Relaxed structures from a DFT study of B on Si's site at the Si core of the basal 30° Shockley partial in SiC (P63mc)

They can include metastable forms and reference structures, such as a clean host or a free molecule. Learned potentials proposed many of the starting structures, and made any amorphous part.

The defect in the dipole's cell (BC448Si447, net moment 1 μB), relaxed in r2SCAN:
896
Lattice="19.1785 -20.1684 -0.681 18.2296 20.1684 0.7312 0 0 12.3107" pbc="T T T"
C 20.726 -0.309 0.02
Si 11.87 0.264 0.048
Si 17.152 0.311 0.034
Si 20.827 -2.197 0.138
C 15.4 -0.33 0.089
C 17.265 -17.957 0.19
Si 20.832 -17.332 0.194
C 20.885 -15.442 0.248
C 20.901 -5.35 0.245
Si 19.109 -4.727 0.231
C 19.06 -2.831 0.161
C 24.442 -2.794 0.187
Si 15.495 -2.219 0.195
Si 26.221 -2.144 0.214
C 15.55 -15.435 0.284
Si 19.111 -14.809 0.259
C 19.14 -12.913 0.29
C 24.501 -12.926 0.314
Si 15.584 -12.289 0.325
Si 20.925 -12.289 0.291
C 15.592 -10.404 0.325
C 20.932 -10.397 0.303
Si 17.369 -9.772 0.302
Si 22.714 -9.76 0.324
C 17.363 -7.879 0.285
C 22.708 -7.858 0.319
Si 15.583 -7.261 0.299
Si 20.92 -7.241 0.285
C 15.564 -5.376 0.273
Si 13.783 -4.757 0.312
Si 24.477 -4.693 0.279
C 13.745 -2.863 0.277
Si 10.25 -2.319 0.338
C 13.805 -12.906 0.365
C 10.257 -10.395 0.428
C 26.288 -10.403 0.384
Si 12.036 -9.777 0.376
C 12.033 -7.895 0.357
Si 10.253 -7.287 0.418
Si 26.285 -7.211 0.391
C 10.249 -5.415 0.422
C 26.281 -5.301 0.358
Si 28.071 -9.767 0.45
C 28.067 -7.855 0.476
Si 8.479 -4.786 0.496
Si 29.887 -4.689 0.545
C 8.486 -2.907 0.535
C 31.667 -5.345 0.594
C 29.922 -2.786 0.607
Si 4.996 -2.222 0.65
Si 8.666 0.247 0.592
C 3.217 -2.845 0.665
Si 31.736 -2.188 0.689
C 5.071 -0.328 0.748
C 31.839 -0.294 0.842
Si 3.321 0.312 0.776
Si 35.412 0.321 0.836
Si 30.093 0.362 0.929
C 3.422 2.203 0.872
Si 7.049 2.787 0.938
C 8.847 2.114 0.989
C 30.203 2.246 1.023
Si 33.736 2.845 0.96
C 7.089 4.685 0.996
Si 5.302 5.338 0.964
Si 7.111 7.861 1.04
Si 10.698 5.297 1.123
Si 32.016 5.373 1.07
C 10.69 7.212 1.124
Si 28.472 2.923 1.175
C 28.481 4.793 1.174
Si 26.71 5.41 1.247
C 26.709 7.289 1.234
Si 12.473 7.853 1.206
Si 28.486 7.899 1.175
C 12.464 9.754 1.215
Si 24.926 10.397 1.229
C 24.928 12.279 1.224
Si 12.469 12.927 1.247
C 24.999 2.259 1.319
C 12.498 4.684 1.259
C 23.184 4.752 1.325
Si 16.079 5.35 1.329
Si 21.406 5.373 1.346
C 16.053 7.246 1.284
C 21.385 7.264 1.311
Si 17.828 7.876 1.305
Si 23.156 7.893 1.287
C 17.817 9.766 1.293
C 23.15 9.774 1.267
Si 14.247 10.391 1.261
Si 19.596 10.399 1.293
C 14.25 12.293 1.281
C 19.602 12.293 1.3
Si 17.826 12.916 1.308
Si 23.158 12.908 1.27
C 17.85 14.805 1.338
C 23.173 14.791 1.301
Si 16.078 15.439 1.337
Si 21.408 15.431 1.336
C 14.343 2.189 1.424
C 19.71 2.216 1.432
Si 12.526 2.786 1.355
Si 17.922 2.837 1.43
Si 23.227 2.865 1.377
C 17.867 4.726 1.36
C 16.127 17.335 1.398
Si 17.917 17.964 1.415
C 23.389 -0.287 1.542
Si 19.817 0.321 1.54
Si 25.14 0.374 1.482
C 17.995 19.859 1.494
C 18.067 -0.321 1.578
Si 14.456 0.298 1.602
C 19.927 -17.959 1.719
Si 18.163 -17.329 1.737
C 16.399 -2.846 1.733
C 21.743 -2.816 1.698
Si 18.156 -2.209 1.688
Si 23.518 -2.171 1.695
C 12.666 -0.352 1.695
C 18.213 -15.439 1.792
Si 16.445 -14.805 1.823
Si 21.791 -14.815 1.796
C 21.818 -12.915 1.828
Si 18.251 -12.289 1.834
C 18.26 -10.401 1.84
Si 20.039 -9.766 1.839
C 14.695 -7.882 1.848
C 20.032 -7.87 1.825
Si 18.249 -7.252 1.817
C 18.228 -5.363 1.781
C 23.587 -5.327 1.822
Si 16.444 -4.739 1.794
Si 21.788 -4.712 1.777
C 27.195 -2.734 1.816
Si 12.83 -2.235 1.808
C 16.47 -12.913 1.854
Si 12.921 -12.279 1.914
Si 23.606 -12.293 1.85
C 12.926 -10.401 1.907
C 23.61 -10.395 1.869
Si 14.701 -9.773 1.867
Si 25.394 -9.759 1.914
C 25.389 -7.847 1.92
Si 12.913 -7.268 1.884
Si 23.6 -7.225 1.863
C 12.895 -5.38 1.868
Si 11.114 -4.759 1.944
Si 27.187 -4.655 1.906
Si 9.364 -9.778 1.975
C 9.362 -7.901 1.963
Si 7.589 -7.278 2.023
Si 28.965 -7.221 2.032
C 7.597 -5.402 2.045
C 28.971 -5.316 2.048
C 11.068 -2.833 1.951
Si 5.837 -4.751 2.105
Si 7.664 -2.26 2.117
Si 28.998 -2.113 2.135
Si 32.577 -4.718 2.156
C 5.875 -2.857 2.163
C 32.624 -2.822 2.222
Si 2.344 -2.209 2.215
C 7.825 -0.368 2.195
Si 34.423 -2.2 2.262
C 2.415 -0.314 2.292
Si 0.661 0.319 2.314
Si 6.023 0.287 2.277
C 34.504 -0.304 2.361
C 29.056 -0.209 2.413
Si 32.742 0.332 2.396
C 6.124 2.174 2.444
Si 4.342 2.82 2.429
C 32.839 2.22 2.493
C 4.393 4.713 2.487
B 27.607 0.582 2.577
Si 9.781 2.727 2.62
Si 31.088 2.862 2.565
C 9.791 4.646 2.626
C 31.123 4.749 2.614
Si 8.001 5.31 2.559
C 8.008 7.222 2.584
C 27.601 2.216 2.692
Si 29.364 5.406 2.695
C 29.374 7.286 2.704
Si 9.793 7.85 2.653
C 9.787 9.756 2.679
Si 11.569 10.394 2.745
Si 25.866 2.89 2.83
C 25.835 4.772 2.801
Si 13.396 5.329 2.8
Si 24.06 5.387 2.848
C 13.376 7.231 2.761
C 24.046 7.275 2.823
Si 15.154 7.867 2.811
Si 20.494 7.884 2.847
Si 25.818 7.899 2.779
C 15.143 9.76 2.807
C 20.486 9.77 2.83
C 25.815 9.774 2.759
Si 16.925 10.395 2.829
Si 22.262 10.401 2.81
C 11.568 12.302 2.771
C 16.93 12.292 2.842
C 22.267 12.29 2.811
Si 15.15 12.917 2.829
Si 20.494 12.915 2.839
C 11.608 2.135 2.897
C 22.361 2.231 2.935
C 15.193 4.713 2.869
C 20.529 4.736 2.896
Si 18.747 5.361 2.892
C 18.722 7.255 2.851
C 15.174 14.81 2.86
C 20.515 14.802 2.869
Si 18.747 15.436 2.886
C 18.791 17.33 2.943
C 26.19 -0.183 2.997
C 17.041 2.206 2.978
Si 15.242 2.824 2.952
Si 20.581 2.848 2.956
C 15.409 -0.334 3.133
C 20.714 -0.309 3.096
Si 17.156 0.311 3.091
Si 22.465 0.338 3.051
C 19.057 -2.832 3.241
Si 20.824 -2.196 3.215
C 17.264 -17.956 3.266
Si 20.833 -17.333 3.269
C 20.886 -15.442 3.325
Si 19.112 -14.809 3.336
C 15.565 -5.376 3.347
C 20.9 -5.35 3.322
Si 19.109 -4.727 3.309
C 13.746 -2.867 3.333
C 24.469 -2.765 3.265
Si 15.496 -2.223 3.26
Si 26.265 -2.078 3.283
Si 11.794 0.254 3.296
C 15.55 -15.434 3.361
C 13.805 -12.905 3.441
C 19.14 -12.913 3.368
C 24.499 -12.923 3.391
Si 15.584 -12.289 3.401
Si 20.925 -12.289 3.368
C 15.592 -10.404 3.4
C 20.932 -10.397 3.38
Si 17.369 -9.772 3.379
Si 22.714 -9.761 3.401
C 12.033 -7.895 3.434
C 17.363 -7.879 3.361
C 22.707 -7.86 3.396
Si 15.583 -7.262 3.377
Si 20.92 -7.241 3.363
C 26.285 -5.299 3.437
Si 13.785 -4.759 3.385
Si 24.49 -4.676 3.357
C 10.256 -10.394 3.506
C 26.288 -10.402 3.462
Si 12.036 -9.777 3.452
Si 28.071 -9.767 3.528
Si 10.253 -7.289 3.486
Si 26.285 -7.21 3.469
C 10.248 -5.417 3.493
C 28.067 -7.854 3.553
Si 8.476 -4.792 3.585
Si 29.886 -4.684 3.615
C 8.474 -2.918 3.646
Si 10.23 -2.317 3.598
C 31.665 -5.343 3.67
C 3.218 -2.844 3.736
C 29.918 -2.776 3.673
Si 4.998 -2.222 3.719
Si 31.73 -2.18 3.762
C 5.08 -0.327 3.792
Si 3.325 0.312 3.833
Si 8.594 0.262 3.841
C 31.808 -0.287 3.907
Si 35.412 0.322 3.91
C 3.425 2.202 3.947
Si 30.031 0.367 3.967
Si 7.035 2.803 4.023
Si 33.734 2.846 4.035
Si 5.299 5.343 4.042
C 8.812 2.138 4.086
C 30.192 2.243 4.102
C 7.081 4.695 4.075
Si 32.016 5.373 4.145
Si 7.111 7.861 4.118
C 10.219 -0.507 4.16
Si 28.453 2.892 4.207
C 28.475 4.778 4.235
Si 10.7 5.297 4.197
C 10.691 7.212 4.2
Si 28.485 7.901 4.25
C 12.504 4.688 4.33
Si 26.71 5.407 4.319
C 26.708 7.288 4.311
Si 12.473 7.853 4.283
C 12.464 9.754 4.293
C 23.15 9.774 4.343
Si 14.247 10.392 4.339
Si 24.927 10.398 4.305
C 24.929 12.28 4.3
Si 12.468 12.928 4.324
Si 23.158 12.908 4.345
C 24.998 2.264 4.397
Si 12.539 2.796 4.427
C 17.866 4.725 4.439
C 23.183 4.753 4.402
Si 16.077 5.348 4.407
Si 21.406 5.373 4.422
C 16.052 7.245 4.362
C 21.385 7.265 4.388
Si 17.828 7.876 4.383
Si 23.155 7.894 4.362
C 17.817 9.766 4.37
Si 19.596 10.399 4.371
C 14.25 12.294 4.358
C 19.602 12.293 4.377
Si 17.826 12.916 4.385
C 17.85 14.805 4.416
C 23.173 14.792 4.373
Si 16.078 15.44 4.413
Si 21.408 15.431 4.411
Si 25.148 0.378 4.49
C 14.36 2.191 4.496
C 19.708 2.216 4.51
Si 17.919 2.835 4.508
Si 23.227 2.866 4.452
C 16.127 17.335 4.473
Si 17.917 17.964 4.492
C 23.387 -0.283 4.587
Si 19.807 0.32 4.617
C 17.994 19.86 4.571
C 18.049 -0.32 4.658
Si 14.541 0.297 4.664
C 19.93 -17.96 4.795
Si 18.163 -17.33 4.813
C 16.388 -2.842 4.812
C 21.743 -2.816 4.771
Si 18.149 -2.208 4.766
Si 23.517 -2.167 4.763
C 12.85 -0.367 4.752
C 18.213 -15.44 4.869
Si 16.444 -14.806 4.9
Si 21.788 -14.811 4.875
C 16.469 -12.912 4.932
C 21.816 -12.913 4.906
Si 18.251 -12.289 4.912
Si 23.605 -12.293 4.929
C 18.259 -10.401 4.917
C 23.61 -10.395 4.947
Si 14.706 -9.779 4.945
Si 20.038 -9.767 4.916
C 14.706 -7.895 4.925
C 20.031 -7.87 4.902
Si 18.247 -7.252 4.895
Si 23.6 -7.226 4.936
C 12.929 -5.42 4.945
C 18.225 -5.363 4.859
C 23.588 -5.328 4.892
Si 16.439 -4.737 4.872
Si 21.789 -4.712 4.852
C 27.202 -2.728 4.9
Si 12.876 -2.262 4.882
Si 12.921 -12.279 4.99
C 12.927 -10.4 4.984
Si 25.394 -9.758 4.991
C 9.365 -7.893 5.041
C 25.389 -7.846 4.997
Si 12.93 -7.288 4.961
Si 11.155 -4.839 5.019
Si 27.19 -4.653 4.981
C 11.169 -3.009 5.021
Si 9.366 -9.774 5.053
Si 7.588 -7.279 5.102
Si 28.966 -7.22 5.108
C 7.589 -5.406 5.126
C 28.974 -5.314 5.124
Si 5.828 -4.757 5.183
Si 32.577 -4.719 5.231
C 5.842 -2.87 5.242
Si 7.601 -2.252 5.199
Si 29.019 -2.141 5.219
C 32.626 -2.822 5.293
Si 2.351 -2.209 5.292
Si 34.424 -2.199 5.336
C 7.614 -0.358 5.296
C 2.433 -0.313 5.368
C 34.506 -0.304 5.429
Si 0.669 0.318 5.39
Si 5.927 0.303 5.368
C 29.151 -0.258 5.511
Si 32.746 0.333 5.454
C 6.099 2.188 5.524
Si 4.331 2.832 5.509
C 32.838 2.221 5.566
Si 31.086 2.862 5.633
C 4.387 4.721 5.565
Si 8.002 5.31 5.636
Si 9.8 2.74 5.688
C 9.797 4.653 5.702
C 31.122 4.749 5.688
C 8.008 7.222 5.662
Si 9.793 7.85 5.73
C 27.586 2.367 5.78
Si 29.364 5.407 5.757
C 13.374 7.229 5.839
C 29.373 7.287 5.775
C 9.787 9.756 5.756
C 25.816 9.777 5.836
Si 11.569 10.394 5.822
C 11.569 12.302 5.848
C 10.245 -0.516 5.901
Si 25.836 2.928 5.904
C 15.191 4.713 5.95
C 25.821 4.796 5.881
Si 13.394 5.326 5.881
Si 24.051 5.399 5.925
C 18.722 7.255 5.929
C 24.042 7.283 5.901
Si 15.154 7.866 5.889
Si 20.495 7.884 5.925
Si 25.817 7.901 5.855
C 15.143 9.76 5.884
C 20.486 9.771 5.908
Si 16.924 10.395 5.907
Si 22.262 10.402 5.887
C 16.93 12.292 5.919
C 22.268 12.291 5.889
Si 15.15 12.917 5.907
Si 20.495 12.915 5.916
C 15.174 14.81 5.936
C 20.516 14.803 5.947
C 11.639 2.154 5.957
C 22.364 2.231 6.012
Si 15.239 2.823 6.032
Si 20.583 2.847 6.033
C 20.53 4.736 5.973
Si 18.748 5.361 5.969
Si 18.748 15.437 5.964
C 18.794 17.332 6.02
C 25.95 -0.287 6.057
Si 22.472 0.337 6.116
Si 27.586 0.552 6.144
C 17.039 2.206 6.06
C 15.401 -0.33 6.244
C 20.719 -0.31 6.168
Si 11.871 0.264 6.203
Si 17.152 0.311 6.189
C 17.263 -17.957 6.342
Si 20.831 -17.333 6.349
C 19.058 -2.832 6.315
C 24.436 -2.799 6.343
Si 15.495 -2.219 6.35
Si 20.825 -2.198 6.29
C 15.548 -15.435 6.438
C 20.885 -15.442 6.403
Si 19.111 -14.809 6.414
C 19.14 -12.913 6.446
Si 20.925 -12.289 6.446
C 17.363 -7.879 6.44
Si 20.92 -7.242 6.439
C 15.564 -5.376 6.428
C 20.9 -5.351 6.398
Si 19.109 -4.728 6.385
Si 24.475 -4.694 6.434
C 13.745 -2.863 6.432
Si 26.212 -2.137 6.354
C 13.803 -12.905 6.519
C 24.501 -12.926 6.469
Si 15.583 -12.289 6.48
C 15.592 -10.404 6.481
C 20.932 -10.397 6.458
C 26.288 -10.402 6.539
Si 12.036 -9.777 6.531
Si 17.369 -9.772 6.458
Si 22.714 -9.761 6.478
C 12.033 -7.894 6.512
C 22.708 -7.859 6.472
Si 15.583 -7.261 6.455
Si 26.286 -7.209 6.547
C 26.282 -5.298 6.514
Si 13.784 -4.757 6.468
Si 10.25 -2.319 6.493
C 10.257 -10.395 6.583
Si 28.071 -9.766 6.605
C 28.067 -7.853 6.63
Si 10.253 -7.287 6.573
C 10.249 -5.415 6.577
C 31.671 -5.348 6.748
Si 8.479 -4.786 6.651
Si 29.894 -4.696 6.694
C 8.486 -2.907 6.691
Si 8.666 0.247 6.747
C 3.217 -2.845 6.82
C 29.938 -2.799 6.753
Si 4.996 -2.222 6.805
Si 31.749 -2.19 6.839
C 5.07 -0.328 6.903
Si 3.321 0.312 6.931
C 31.874 -0.296 6.985
Si 35.409 0.321 6.985
C 3.422 2.203 7.028
Si 30.138 0.345 7.054
C 8.847 2.114 7.145
Si 7.049 2.787 7.093
Si 33.733 2.844 7.111
Si 5.302 5.338 7.119
C 30.199 2.242 7.177
C 7.089 4.685 7.151
Si 32.013 5.373 7.222
Si 7.112 7.861 7.196
Si 28.477 2.969 7.295
C 28.488 4.824 7.319
Si 10.699 5.297 7.278
C 10.69 7.212 7.279
Si 28.487 7.899 7.327
C 12.499 4.684 7.415
Si 26.709 5.419 7.398
C 16.053 7.246 7.439
C 26.707 7.296 7.389
Si 12.473 7.854 7.361
Si 23.154 7.896 7.441
C 12.464 9.754 7.37
C 17.818 9.766 7.448
C 23.149 9.776 7.422
Si 14.248 10.391 7.416
Si 19.596 10.399 7.448
Si 24.926 10.398 7.384
C 14.252 12.292 7.436
C 24.928 12.279 7.379
Si 12.471 12.925 7.401
Si 23.158 12.908 7.425
C 25 2.252 7.478
Si 12.526 2.786 7.51
Si 23.226 2.865 7.532
C 17.868 4.726 7.516
C 23.183 4.752 7.481
Si 16.079 5.35 7.484
Si 21.405 5.372 7.501
C 21.384 7.264 7.466
Si 17.829 7.876 7.46
C 19.602 12.293 7.455
Si 17.826 12.916 7.463
C 17.849 14.806 7.493
C 23.172 14.791 7.456
Si 16.077 15.44 7.491
Si 21.408 15.431 7.491
C 16.125 17.336 7.549
Si 25.078 0.353 7.601
C 14.343 2.189 7.58
C 19.711 2.216 7.588
Si 17.922 2.837 7.585
Si 17.916 17.964 7.568
C 17.993 19.86 7.645
C 18.068 -0.321 7.734
C 23.349 -0.297 7.69
Si 19.818 0.321 7.694
Si 18.156 -2.21 7.843
Si 23.505 -2.182 7.847
Si 14.457 0.298 7.758
C 19.926 -17.959 7.873
Si 18.161 -17.33 7.891
C 18.212 -15.44 7.947
C 18.228 -5.364 7.937
Si 16.444 -4.739 7.949
Si 21.785 -4.717 7.931
C 16.398 -2.846 7.889
C 21.734 -2.822 7.852
C 12.666 -0.352 7.851
Si 16.443 -14.807 7.977
Si 21.791 -14.815 7.952
C 16.469 -12.914 8.009
C 21.818 -12.916 7.983
Si 18.25 -12.29 7.989
Si 23.606 -12.293 8.005
C 18.259 -10.401 7.995
C 23.61 -10.395 8.024
Si 14.702 -9.772 8.022
Si 20.039 -9.767 7.994
C 14.695 -7.882 8.003
C 20.032 -7.871 7.98
Si 12.914 -7.268 8.039
Si 18.249 -7.252 7.972
Si 23.599 -7.229 8.016
C 12.895 -5.38 8.023
C 23.584 -5.334 7.975
C 27.207 -2.721 7.974
Si 12.831 -2.235 7.964
Si 12.922 -12.277 8.069
C 12.927 -10.4 8.062
Si 9.365 -9.778 8.131
Si 25.394 -9.759 8.069
C 9.362 -7.901 8.118
C 25.389 -7.847 8.075
Si 11.114 -4.759 8.1
Si 27.191 -4.654 8.059
C 11.069 -2.833 8.107
Si 7.589 -7.278 8.178
Si 28.966 -7.223 8.187
C 7.597 -5.402 8.201
C 28.975 -5.317 8.203
Si 5.837 -4.751 8.26
Si 32.579 -4.721 8.311
C 5.875 -2.857 8.318
Si 7.664 -2.26 8.273
Si 29.051 -2.16 8.294
C 32.629 -2.824 8.378
Si 2.343 -2.209 8.37
Si 34.427 -2.2 8.418
C 7.825 -0.368 8.351
C 2.413 -0.313 8.447
Si 6.023 0.287 8.432
C 34.516 -0.306 8.516
Si 0.659 0.319 8.469
Si 32.76 0.33 8.549
Si 27.638 0.55 8.508
C 29.275 -0.293 8.603
C 6.124 2.175 8.599
C 32.842 2.219 8.647
Si 4.341 2.82 8.584
C 4.393 4.713 8.642
Si 31.091 2.862 8.716
Si 8.001 5.31 8.714
C 8.008 7.222 8.74
Si 9.781 2.727 8.775
C 9.791 4.646 8.781
C 31.123 4.749 8.769
Si 29.369 5.415 8.85
Si 9.793 7.85 8.808
C 9.787 9.756 8.834
C 27.621 2.368 8.865
C 13.376 7.231 8.916
C 29.375 7.292 8.86
Si 25.818 7.902 8.934
C 25.815 9.775 8.915
Si 11.569 10.393 8.9
C 11.569 12.301 8.926
Si 25.854 2.918 8.985
C 15.193 4.713 9.024
C 25.828 4.79 8.956
Si 13.397 5.329 8.956
Si 18.747 5.361 9.047
Si 24.055 5.397 9.003
C 18.722 7.255 9.007
C 24.043 7.281 8.978
Si 15.155 7.866 8.966
Si 20.494 7.884 9.003
C 15.144 9.76 8.962
C 20.486 9.77 8.986
Si 16.925 10.395 8.984
Si 22.262 10.402 8.966
C 16.931 12.292 8.997
C 22.267 12.29 8.967
Si 15.151 12.916 8.985
Si 20.494 12.915 8.994
C 15.176 14.809 9.015
C 20.514 14.802 9.025
Si 18.746 15.436 9.041
C 11.608 2.135 9.053
C 17.042 2.206 9.133
C 22.362 2.23 9.092
Si 15.242 2.823 9.107
Si 20.581 2.847 9.112
C 20.53 4.736 9.052
C 18.79 17.331 9.098
C 26.062 -0.248 9.163
Si 17.157 0.31 9.248
Si 22.46 0.336 9.212
C 15.41 -0.334 9.289
C 20.712 -0.311 9.257
C 17.265 -17.958 9.422
Si 20.832 -17.333 9.425
C 19.056 -2.833 9.397
C 24.451 -2.788 9.419
Si 15.496 -2.223 9.415
Si 20.821 -2.199 9.372
Si 26.238 -2.12 9.44
C 15.549 -15.436 9.517
C 20.886 -15.442 9.48
Si 19.111 -14.81 9.491
C 19.14 -12.914 9.523
C 24.499 -12.923 9.547
Si 20.924 -12.289 9.524
C 20.932 -10.397 9.535
Si 17.369 -9.772 9.535
C 17.363 -7.879 9.517
Si 15.584 -7.262 9.532
Si 20.919 -7.243 9.518
C 15.565 -5.376 9.503
C 20.899 -5.352 9.478
Si 13.785 -4.759 9.54
Si 19.108 -4.728 9.465
Si 24.481 -4.69 9.511
C 13.746 -2.867 9.489
Si 11.794 0.254 9.452
C 13.804 -12.905 9.597
Si 15.584 -12.289 9.556
C 15.592 -10.405 9.555
C 26.288 -10.403 9.617
Si 12.036 -9.777 9.608
Si 22.714 -9.762 9.557
C 12.033 -7.895 9.59
C 22.707 -7.861 9.551
Si 10.253 -7.289 9.642
Si 26.286 -7.211 9.623
C 10.248 -5.418 9.648
C 26.283 -5.299 9.59
C 10.257 -10.394 9.662
Si 28.071 -9.767 9.683
C 28.067 -7.854 9.708
Si 8.476 -4.792 9.74
C 31.671 -5.349 9.827
Si 29.892 -4.701 9.778
C 8.474 -2.918 9.801
C 29.935 -2.804 9.843
Si 10.23 -2.317 9.754
C 3.217 -2.844 9.891
Si 4.997 -2.222 9.874
Si 31.746 -2.188 9.925
C 5.079 -0.327 9.947
Si 3.324 0.312 9.988
Si 8.594 0.262 9.996
C 31.861 -0.294 10.081
Si 35.413 0.321 10.07
Si 30.113 0.355 10.144
C 3.425 2.202 10.102
C 8.812 2.138 10.241
Si 7.035 2.803 10.178
Si 33.736 2.844 10.192
C 7.081 4.695 10.23
Si 5.299 5.343 10.197
C 10.219 -0.507 10.315
C 30.207 2.24 10.262
Si 32.015 5.373 10.302
Si 7.111 7.861 10.273
Si 28.481 2.928 10.384
C 28.485 4.798 10.404
Si 10.7 5.297 10.352
C 10.691 7.212 10.355
Si 12.473 7.853 10.438
Si 28.487 7.901 10.409
C 12.464 9.754 10.448
C 12.504 4.688 10.486
Si 26.712 5.413 10.477
C 16.052 7.245 10.518
C 21.385 7.265 10.544
C 26.709 7.292 10.466
Si 17.828 7.876 10.539
Si 23.154 7.896 10.519
C 17.817 9.765 10.526
C 23.15 9.776 10.5
Si 14.248 10.39 10.494
Si 19.596 10.399 10.526
Si 24.927 10.398 10.461
C 14.252 12.292 10.514
C 19.602 12.293 10.533
C 24.929 12.28 10.456
Si 12.471 12.924 10.479
Si 17.826 12.916 10.541
Si 23.158 12.908 10.501
C 23.173 14.792 10.529
C 25.005 2.263 10.554
Si 12.539 2.796 10.582
Si 23.228 2.866 10.609
C 17.866 4.725 10.594
C 23.184 4.753 10.558
Si 16.078 5.348 10.563
Si 21.406 5.373 10.578
C 17.85 14.805 10.572
Si 16.078 15.439 10.57
Si 21.408 15.431 10.567
C 16.127 17.335 10.631
Si 17.917 17.964 10.649
Si 25.133 0.376 10.675
C 14.36 2.191 10.652
C 19.708 2.215 10.667
Si 17.919 2.835 10.664
C 17.995 19.859 10.729
C 18.051 -0.32 10.816
C 23.386 -0.288 10.76
Si 14.541 0.297 10.82
Si 19.809 0.32 10.778
C 21.741 -2.818 10.928
Si 18.149 -2.208 10.922
Si 23.515 -2.175 10.922
C 12.85 -0.367 10.907
C 19.93 -17.96 10.951
Si 18.164 -17.33 10.97
C 18.213 -15.44 11.025
Si 21.788 -14.811 11.03
C 18.225 -5.363 11.015
Si 16.439 -4.737 11.028
Si 21.788 -4.715 11.009
C 16.388 -2.842 10.968
Si 12.876 -2.262 11.038
Si 16.444 -14.806 11.056
C 16.469 -12.913 11.087
C 21.816 -12.913 11.061
Si 12.921 -12.279 11.148
Si 18.251 -12.29 11.067
Si 23.605 -12.293 11.084
C 12.927 -10.4 11.14
C 18.259 -10.401 11.073
C 23.61 -10.395 11.103
Si 14.706 -9.779 11.1
Si 20.039 -9.767 11.072
Si 25.394 -9.759 11.146
C 14.706 -7.895 11.08
C 20.031 -7.87 11.059
Si 12.93 -7.288 11.117
Si 18.247 -7.252 11.051
Si 23.599 -7.229 11.093
C 12.929 -5.42 11.101
C 23.585 -5.333 11.05
Si 27.188 -4.659 11.138
C 27.197 -2.731 11.056
Si 9.366 -9.774 11.21
C 9.365 -7.893 11.197
C 25.389 -7.847 11.152
Si 11.155 -4.839 11.174
C 11.169 -3.009 11.176
Si 7.588 -7.279 11.257
Si 28.965 -7.224 11.266
C 7.589 -5.406 11.281
C 28.972 -5.319 11.283
Si 5.828 -4.757 11.339
Si 32.578 -4.721 11.39
C 5.842 -2.87 11.398
Si 7.601 -2.252 11.354
Si 2.351 -2.209 11.448
Si 29.021 -2.156 11.369
C 32.628 -2.825 11.458
Si 34.426 -2.201 11.497
C 7.614 -0.358 11.451
C 2.433 -0.313 11.524
Si 0.669 0.317 11.547
Si 5.927 0.303 11.523
C 29.167 -0.266 11.647
C 34.513 -0.306 11.597
Si 32.756 0.331 11.63
C 6.099 2.188 11.68
C 32.844 2.219 11.728
Si 4.331 2.832 11.664
C 4.387 4.721 11.72
Si 9.8 2.74 11.843
Si 31.095 2.863 11.796
C 31.125 4.749 11.847
Si 8.002 5.31 11.791
C 8.008 7.222 11.818
C 27.595 2.358 11.943
C 9.797 4.653 11.858
Si 29.367 5.405 11.929
C 29.374 7.285 11.938
Si 9.793 7.849 11.885
C 9.787 9.756 11.912
C 25.825 4.794 12.036
Si 13.394 5.326 12.037
C 13.374 7.229 11.995
Si 15.154 7.866 12.045
Si 25.819 7.901 12.012
C 15.143 9.759 12.04
C 25.816 9.776 11.993
Si 11.569 10.393 11.978
Si 22.263 10.402 12.044
C 11.569 12.301 12.004
C 22.268 12.291 12.045
C 10.245 -0.516 12.056
C 11.639 2.154 12.112
Si 25.836 2.928 12.067
C 15.191 4.713 12.105
C 20.531 4.736 12.129
Si 18.748 5.36 12.125
Si 24.053 5.399 12.081
C 18.722 7.255 12.084
C 24.043 7.282 12.056
Si 20.495 7.884 12.081
C 20.486 9.771 12.064
Si 16.925 10.394 12.062
C 16.93 12.292 12.075
Si 15.151 12.916 12.062
Si 20.495 12.915 12.072
C 15.175 14.809 12.093
C 20.516 14.803 12.102
Si 18.748 15.437 12.12
Si 27.618 0.551 12.187
C 17.039 2.206 12.215
C 22.365 2.23 12.168
Si 15.238 2.823 12.188
Si 20.583 2.847 12.189
C 18.794 17.332 12.177
C 26.001 -0.276 12.253
Si 22.482 0.338 12.287
